Relaxed surfaces of Al8Fe5 (I-43m)

Miller indices refer to the conventional cell with roughly a = 8.8 Å. A slab's termination, or an adsorbate's site, needn't be the most stable one. Unless it was free, the lattice is the bulk crystal's, which may come from another functional.

A (110) slab (64 Al and 40 Fe atoms), relaxed in r2SCAN:
104
Lattice="8.81 0 0 0 12.4592 0 0 0 25.0855" pbc="T T F"
Al 6.115 1.674 7.081
Al 1.71 4.556 7.081
Al 1.71 7.903 7.081
Al 6.115 10.785 7.081
Al 2.609 2.192 7.225
Al 7.014 4.038 7.225
Al 7.014 8.421 7.225
Al 2.609 10.268 7.225
Al 4.093 0 7.275
Al 8.498 6.23 7.275
Fe 8.809 2.319 7.353
Fe 4.404 3.911 7.353
Fe 4.404 8.548 7.353
Fe 8.809 10.141 7.353
Fe 1.641 0 7.507
Fe 6.046 6.23 7.507
Al 8.011 0 7.813
Al 3.606 6.23 7.813
Al 4.569 2.19 9.24
Al 0.164 4.04 9.24
Al 0.164 8.419 9.24
Al 4.569 10.27 9.24
Fe 5.745 0 9.347
Fe 1.34 6.23 9.347
Al 1.085 1.496 9.395
Fe 7.32 2.158 9.392
Fe 2.915 4.072 9.392
Al 5.49 4.734 9.395
Al 5.49 7.726 9.395
Fe 2.915 8.388 9.392
Fe 7.32 10.301 9.392
Al 1.085 10.963 9.395
Fe 3.134 0 9.605
Fe 7.539 6.23 9.605
Al 7.962 0 10.516
Al 3.557 6.23 10.516
Al 2.762 2.225 11.296
Al 7.167 4.004 11.296
Al 7.167 8.455 11.296
Al 2.762 10.234 11.296
Fe 1.464 0 11.504
Al 5.994 1.582 11.475
Al 1.589 4.648 11.475
Fe 5.869 6.23 11.504
Al 1.589 7.811 11.475
Al 5.994 10.877 11.475
Fe 0.02 2.179 11.646
Fe 4.425 4.05 11.646
Fe 4.425 8.409 11.646
Fe 0.02 10.28 11.646
Al 3.943 0 11.997
Al 8.348 6.23 11.997
Al 8.348 0 13.089
Al 3.943 6.23 13.089
Fe 4.425 2.179 13.439
Fe 0.02 4.05 13.439
Fe 0.02 8.409 13.439
Fe 4.425 10.28 13.439
Fe 5.869 0 13.581
Al 1.589 1.582 13.61
Al 5.994 4.648 13.61
Fe 1.464 6.23 13.581
Al 5.994 7.811 13.61
Al 1.589 10.877 13.61
Al 7.167 2.225 13.789
Al 2.762 4.004 13.789
Al 2.762 8.455 13.789
Al 7.167 10.234 13.789
Al 3.557 0 14.569
Al 7.962 6.23 14.569
Fe 7.539 0 15.481
Fe 3.134 6.23 15.481
Fe 1.34 0 15.739
Al 5.49 1.496 15.69
Fe 2.915 2.158 15.693
Fe 7.32 4.072 15.693
Al 1.085 4.734 15.69
Fe 5.745 6.23 15.739
Al 1.085 7.726 15.69
Fe 7.32 8.388 15.693
Fe 2.915 10.301 15.693
Al 5.49 10.963 15.69
Al 0.164 2.19 15.845
Al 4.569 4.04 15.845
Al 4.569 8.419 15.845
Al 0.164 10.27 15.845
Al 3.606 0 17.273
Al 8.011 6.23 17.273
Fe 6.046 0 17.579
Fe 1.641 6.23 17.579
Fe 4.404 2.319 17.733
Fe 8.809 3.911 17.733
Fe 8.809 8.548 17.733
Fe 4.404 10.141 17.733
Al 8.498 0 17.81
Al 4.093 6.23 17.81
Al 7.014 2.192 17.86
Al 2.609 4.038 17.86
Al 2.609 8.421 17.86
Al 7.014 10.268 17.86
Al 1.71 1.674 18.004
Al 6.115 4.556 18.004
Al 6.115 7.903 18.004
Al 1.71 10.785 18.004

A (100) slab (64 Al and 40 Fe atoms), relaxed in r2SCAN:
104
Lattice="8.81 0 0 0 8.81 0 0 0 30.6896" pbc="T T F"
Al 4.705 1.622 7.163
Al 7.188 4.105 7.163
Al 1.622 4.705 7.163
Al 4.105 7.188 7.163
Fe 7.204 1.606 7.324
Fe 1.606 7.204 7.324
Al 0.927 0.927 7.532
Al 7.883 7.883 7.532
Fe 4.405 4.405 7.595
Al 2.7 2.7 8.345
Al 6.11 6.11 8.345
Fe 3.117 0.075 8.684
Fe 0.075 3.117 8.684
Fe 8.735 5.693 8.684
Fe 5.693 8.735 8.684
Al 6.089 2.721 9.18
Al 2.721 6.089 9.18
Al 7.921 0.889 9.541
Al 0.889 7.921 9.541
Fe 4.405 4.405 10.015
Fe 1.461 1.461 10.202
Fe 7.349 7.349 10.202
Al 4.015 1.698 10.418
Al 1.698 4.015 10.418
Al 7.112 4.795 10.418
Al 4.795 7.112 10.418
Al 6.101 0.388 11.401
Al 8.422 2.709 11.401
Al 0.388 6.101 11.401
Al 2.709 8.422 11.401
Fe 5.879 2.931 11.695
Fe 2.931 5.879 11.695
Fe 0 0 11.854
Al 3.483 3.483 12.258
Al 5.327 5.327 12.258
Al 1.662 1.662 12.773
Al 7.149 7.149 12.773
Fe 4.41 1.238 13.129
Fe 1.238 4.41 13.129
Fe 7.572 4.4 13.129
Fe 4.4 7.572 13.129
Al 7.144 1.666 13.46
Al 1.666 7.144 13.46
Al 5.342 3.468 14.111
Al 3.468 5.342 14.111
Fe 0 0 14.35
Fe 2.908 2.908 14.642
Fe 5.902 5.902 14.642
Al 2.745 0.325 14.786
Al 0.325 2.745 14.786
Al 8.485 6.065 14.786
Al 6.065 8.485 14.786
Al 4.73 1.66 15.904
Al 7.15 4.08 15.904
Al 1.66 4.73 15.904
Al 4.08 7.15 15.904
Fe 7.313 1.497 16.048
Fe 1.497 7.313 16.048
Fe 4.405 4.405 16.34
Al 0.937 0.937 16.579
Al 7.873 7.873 16.579
Al 2.739 2.739 17.23
Al 6.071 6.071 17.23
Fe 3.167 0.005 17.561
Fe 0.005 3.167 17.561
Fe 8.805 5.643 17.561
Fe 5.643 8.805 17.561
Al 6.066 2.744 17.917
Al 2.744 6.066 17.917
Al 7.888 0.922 18.432
Al 0.922 7.888 18.432
Fe 4.405 4.405 18.835
Fe 1.474 1.474 18.995
Fe 7.336 7.336 18.995
Al 4.017 1.696 19.289
Al 1.696 4.017 19.289
Al 7.114 4.793 19.289
Al 4.793 7.114 19.289
Al 6.103 0.39 20.271
Al 8.42 2.707 20.271
Al 0.39 6.103 20.271
Al 2.707 8.42 20.271
Fe 5.866 2.944 20.487
Fe 2.944 5.866 20.487
Fe 0 0 20.675
Al 3.516 3.516 21.149
Al 5.294 5.294 21.149
Al 1.684 1.684 21.51
Al 7.126 7.126 21.51
Fe 4.481 1.288 22.006
Fe 7.522 4.329 22.006
Fe 1.288 4.481 22.006
Fe 4.329 7.522 22.006
Al 7.105 1.705 22.345
Al 1.705 7.105 22.345
Fe 0 0 23.095
Al 5.332 3.478 23.158
Al 3.478 5.332 23.158
Fe 2.799 2.799 23.366
Fe 6.011 6.011 23.366
Al 2.783 0.3 23.527
Al 0.3 2.783 23.527
Al 8.51 6.027 23.527
Al 6.027 8.51 23.527

A (211) slab (96 Al and 60 Fe atoms, net moment 0.1 μB), relaxed in r2SCAN with the first 56 atoms held:
156
Lattice="12.4592 0 0 0 15.2594 0 0 0 24.93" pbc="T T F"
Al 1.315 5.623 10.667
Al 11.144 5.623 10.667
Al 1.315 13.253 10.667
Al 11.144 13.253 10.667
Fe 6.23 5.802 10.92
Fe 6.23 13.432 10.92
Al 6.23 2.969 10.996
Al 6.23 10.598 10.996
Al 2.172 0.425 11.161
Al 10.287 0.425 11.161
Fe 2.238 3.259 11.2
Fe 10.221 3.259 11.2
Al 2.172 8.055 11.161
Al 10.287 8.055 11.161
Fe 2.238 10.889 11.2
Fe 10.221 10.889 11.2
Al 0 1.733 11.87
Al 0 9.362 11.87
Al 6.23 0.537 11.985
Al 6.23 8.167 11.985
Fe 3.991 1.827 12.212
Fe 8.468 1.827 12.212
Fe 3.991 9.457 12.212
Fe 8.468 9.457 12.212
Fe 0 4.228 12.336
Fe 4.126 6.771 12.29
Fe 8.333 6.771 12.29
Fe 0 11.858 12.336
Fe 4.126 14.401 12.29
Fe 8.333 14.401 12.29
Al 4.53 4.276 12.523
Al 7.929 4.276 12.523
Fe 0 6.914 12.492
Al 4.53 11.905 12.523
Al 7.929 11.905 12.523
Fe 0 14.544 12.492
Al 2.172 5.279 13.124
Al 10.287 5.279 13.124
Al 2.172 12.909 13.124
Al 10.287 12.909 13.124
Fe 6.23 2.576 13.504
Al 6.23 6.019 13.504
Fe 6.23 10.206 13.504
Al 6.23 13.649 13.504
Al 1.7 2.736 13.611
Al 10.759 2.736 13.611
Al 1.7 10.366 13.611
Al 10.759 10.366 13.611
Al 2.358 0.193 13.777
Al 10.101 0.193 13.777
Al 2.358 7.822 13.777
Al 10.101 7.822 13.777
Al 4.914 0.537 14.263
Al 7.545 0.537 14.263
Al 4.914 8.167 14.263
Al 7.545 8.167 14.263
Al 4.492 3.136 7.19
Al 7.968 3.136 7.19
Al 0 0.451 7.345
Al 3.914 5.662 7.374
Al 8.546 5.662 7.374
Al 0 8.128 7.447
Fe 0 3.082 7.491
Fe 0 10.719 7.49
Al 3.949 13.348 7.602
Al 8.51 13.348 7.602
Fe 4.057 0.729 7.75
Fe 8.403 0.729 7.75
Fe 4.106 8.157 7.694
Fe 8.354 8.157 7.694
Al 6.23 14.623 7.755
Al 0 5.598 8.182
Al 4.232 10.699 8.246
Al 8.228 10.699 8.246
Al 0 13.237 8.163
Al 6.23 6.825 8.309
Al 1.825 1.745 8.617
Fe 6.23 1.745 8.609
Al 10.634 1.745 8.617
Fe 6.23 9.325 8.637
Fe 2.194 4.228 8.723
Fe 10.265 4.228 8.723
Fe 2.193 6.917 8.726
Fe 10.267 6.917 8.726
Al 1.949 9.407 8.703
Al 10.511 9.407 8.703
Fe 2.09 11.902 8.697
Fe 10.37 11.902 8.697
Fe 2.126 14.554 8.725
Fe 10.333 14.554 8.725
Fe 6.23 12.179 8.792
Fe 6.23 4.368 8.887
Al 4.058 2.62 9.678
Al 8.401 2.62 9.678
Fe 0 0.08 9.944
Al 0 3.378 9.867
Al 0 10.988 9.869
Fe 0 7.701 9.961
Al 4.63 15.227 9.956
Al 7.83 15.227 9.956
Al 3.941 5.416 10.058
Al 8.518 5.416 10.058
Al 4.491 8.196 10.066
Al 7.968 8.196 10.066
Al 3.919 12.655 10.165
Al 8.541 12.655 10.165
Fe 0 0.869 14.462
Al 0 5.528 14.625
Fe 0 8.364 14.552
Al 0 13.384 14.641
Al 4.074 2.995 14.747
Al 8.385 2.995 14.747
Fe 4.017 5.809 14.673
Fe 8.442 5.809 14.673
Fe 4.009 13.441 14.682
Fe 8.45 13.441 14.682
Al 4.084 10.617 14.787
Al 8.375 10.617 14.787
Al 0 10.729 15.614
Al 6.23 11.961 15.597
Al 6.23 4.319 15.674
Fe 2.205 11.984 15.746
Fe 10.254 11.984 15.746
Fe 2.19 4.337 15.775
Fe 10.269 4.337 15.775
Fe 2.092 1.655 15.877
Fe 10.368 1.655 15.877
Fe 6.23 6.735 15.934
Fe 2.12 9.342 15.883
Fe 10.339 9.342 15.883
Fe 6.23 14.387 15.932
Fe 6.23 1.898 15.995
Al 0 3.027 16.075
Fe 6.23 9.526 16.074
Al 1.964 6.821 16.268
Al 10.495 6.821 16.268
Al 2.046 14.381 16.317
Al 10.413 14.381 16.317
Al 4.29 0.461 16.887
Al 8.17 0.461 16.887
Al 4.265 8.062 16.858
Al 8.194 8.062 16.858
Al 0 0.492 16.996
Fe 0 5.474 16.991
Fe 0 12.902 16.959
Al 4.232 5.478 17.155
Al 8.227 5.478 17.155
Al 0 8.387 17.201
Al 4.339 13.092 17.155
Al 8.121 13.092 17.155
Al 3.912 2.954 17.317
Al 8.547 2.954 17.317
Al 3.977 10.569 17.439
Al 8.482 10.569 17.439
Al 1.323 10.795 17.895
Al 11.136 10.795 17.895

A (111) slab (96 Al and 60 Fe atoms, net moment 0.3 μB), relaxed in r2SCAN with the first 62 atoms held:
156
Lattice="12.4592 0 0 6.2296 10.79 0 0 0 29.3045" pbc="T T F"
Fe 12.459 2.429 12.014
Fe 8.333 9.576 12.014
Fe 16.586 9.576 12.014
Al 4.53 2.615 12.062
Al 7.929 2.615 12.062
Al 6.23 5.559 12.062
Fe 10.221 5.901 12.156
Fe 14.697 5.901 12.156
Fe 12.459 9.778 12.156
Fe 12.459 7.193 12.905
Al 3.872 0.273 13.065
Al 8.588 0.273 13.065
Al 2.172 3.217 13.065
Al 10.287 3.217 13.065
Al 4.53 7.301 13.065
Al 7.929 7.301 13.065
Al 12.459 4.686 13.298
Al 10.287 8.447 13.298
Al 14.631 8.447 13.298
Al 1.315 0.759 13.409
Al 11.144 0.759 13.409
Al 6.23 9.271 13.409
Fe 6.23 1.012 13.588
Fe 3.991 4.889 13.588
Fe 8.468 4.889 13.588
Al 6.23 3.597 13.805
Fe 4.126 2.382 14.557
Fe 8.333 2.382 14.557
Fe 6.23 6.025 14.557
Al 10.759 6.212 14.605
Al 14.159 6.212 14.605
Al 12.459 9.156 14.605
Fe 12.459 2.584 14.7
Fe 8.468 9.498 14.7
Fe 16.451 9.498 14.7
Fe 0 0 15.448
Al 4.53 0.107 15.608
Al 7.929 0.107 15.608
Al 2.358 3.869 15.608
Al 10.101 3.869 15.608
Al 4.058 6.813 15.608
Al 8.401 6.813 15.608
Al 2.172 1.254 15.841
Al 10.287 1.254 15.841
Al 6.23 8.282 15.841
Al 6.23 2.078 15.952
Al 4.914 4.356 15.952
Al 7.545 4.356 15.952
Fe 12.459 4.609 16.131
Fe 10.221 8.486 16.131
Fe 14.697 8.486 16.131
Al 12.459 7.193 16.348
Al 12.459 1.963 17.148
Fe 10.356 5.979 17.1
Fe 14.562 5.979 17.1
Fe 12.459 9.622 17.1
Al 7.929 9.809 17.148
Al 16.989 9.809 17.148
Fe 3.991 2.304 17.243
Fe 8.468 2.304 17.243
Fe 6.23 6.181 17.243
Fe 6.23 3.597 17.991
Fe 12.459 2.572 7.278
Fe 8.457 9.504 7.278
Fe 16.461 9.504 7.278
Fe 0 0 7.909
Al 10.167 3.995 7.874
Al 14.752 3.995 7.874
Al 8.543 6.807 7.874
Al 16.376 6.807 7.874
Al 10.835 10.778 7.874
Al 14.083 10.778 7.874
Al 2.192 1.266 8.035
Al 10.267 1.266 8.035
Al 6.23 2.081 8.011
Al 4.917 4.355 8.011
Al 7.542 4.355 8.011
Al 6.23 8.259 8.035
Al 12.459 7.193 8.537
Fe 12.459 4.56 8.723
Fe 10.179 8.51 8.723
Fe 14.739 8.51 8.723
Fe 4.013 2.317 9.547
Fe 8.446 2.317 9.547
Fe 10.392 6 9.506
Fe 14.526 6 9.506
Fe 6.23 6.156 9.547
Fe 12.459 9.58 9.506
Al 12.459 1.914 9.596
Al 7.888 9.833 9.596
Al 17.031 9.833 9.596
Fe 6.23 3.597 10.244
Al 10.718 3.693 10.478
Al 14.201 3.693 10.478
Al 8.557 7.435 10.478
Al 16.361 7.435 10.478
Al 10.299 10.452 10.478
Al 14.62 10.452 10.478
Al 6.23 1.135 10.575
Al 4.098 4.828 10.575
Al 8.361 4.828 10.575
Al 12.459 5.671 10.884
Al 11.14 7.955 10.884
Al 13.778 7.955 10.884
Fe 2.249 1.299 11.075
Fe 10.21 1.299 11.075
Fe 6.23 8.193 11.075
Al 0 0 11.306
Al 10.727 3.682 18.187
Al 14.191 3.682 18.187
Al 8.552 7.449 18.187
Al 16.366 7.449 18.187
Al 10.284 10.449 18.187
Al 14.634 10.449 18.187
Al 6.23 1.117 18.371
Al 4.082 4.836 18.371
Al 8.377 4.836 18.371
Al 12.459 5.657 18.479
Al 11.128 7.962 18.479
Al 13.79 7.962 18.479
Fe 2.203 1.272 18.746
Fe 10.256 1.272 18.746
Fe 6.23 8.246 18.746
Al 0 0 19.156
Fe 10.226 5.904 19.638
Fe 14.693 5.904 19.638
Fe 12.459 9.772 19.638
Fe 12.459 2.468 19.693
Al 4.587 2.648 19.723
Al 7.873 2.648 19.723
Al 6.23 5.494 19.723
Fe 8.367 9.556 19.693
Fe 16.552 9.556 19.693
Fe 12.459 7.193 20.575
Al 3.964 0.207 20.838
Al 8.495 0.207 20.838
Al 2.161 3.329 20.838
Al 10.298 3.329 20.838
Al 4.427 7.254 20.838
Al 8.032 7.254 20.838
Al 12.459 4.771 20.944
Al 10.361 8.405 20.944
Al 14.557 8.405 20.944
Fe 6.23 1.221 21.18
Fe 4.172 4.785 21.18
Fe 8.287 4.785 21.18
Al 1.413 0.816 21.333
Al 11.046 0.816 21.333
Al 6.23 9.158 21.333
Fe 4.06 2.344 22.05
Fe 8.399 2.344 22.05
Fe 6.23 6.102 22.05
Al 6.23 3.597 22.12
Al 10.263 5.925 22.121
Al 14.656 5.925 22.121
Al 12.459 9.73 22.121
